Relaxed crystal structures

Zn2Mo3O8 (P3m1), relaxed in r2SCAN:
{"group": "P3m1", "cell": {"a": 5.746, "c": 5.051}, "sites": [["Mo", "3d", 0.5229, 0.4771, 0], ["O", "1c", "2/3", "1/3", 0.279], ["O", "3d", 0.1714, 0.8286, 0.2287], ["O", "1b", "1/3", "2/3", 0.8139], ["O", "3d", 0.8332, 0.1668, 0.7656], ["Zn", "1a", 0, 0, 0.4735], ["Zn", "1b", "1/3", "2/3", 0.4532]]}

Mn2Mo3O8 (P3m1), relaxed in r2SCAN:
{"group": "P3m1", "cell": {"a": 5.754, "c": 5.212}, "sites": [["Mo", "3d", 0.5225, 0.4775, 0], ["O", "1c", "2/3", "1/3", 0.2715], ["O", "3d", 0.1717, 0.8283, 0.2209], ["O", "1b", "1/3", "2/3", 0.8201], ["O", "3d", 0.8319, 0.1681, 0.7703], ["Mn", "1a", 0, 0, 0.4764], ["Mn", "1b", "1/3", "2/3", 0.4551]]}

Cd2Mn3O8 (R-3m), relaxed in PBEsol:
{"group": "R-3m", "cell": {"a": 5.754, "c": 15.281}, "sites": [["Mn", "9e", 0.5, 0, 0], ["Cd", "6c", 0, 0, 0.1476], ["O", "6c", 0, 0, 0.3967], ["O", "18h", 0.8174, 0.1826, 0.0672]]}

Cd2Mn3O8 (C2/m), relaxed in PBEsol:
{"group": "C2/m", "cell": {"a": 10.765, "b": 5.767, "c": 4.908, "beta": 109.02}, "sites": [["Cd", "4i", 0.7218, 0, 0.6619], ["Mn", "2c", 0, 0, 0.5], ["Mn", "4g", 0, 0.2596, 0], ["O", "8j", 0.1028, 0.2223, 0.3894], ["O", "4i", 0.097, 0, 0.9004], ["O", "4i", 0.6029, 0, 0.9513]]}
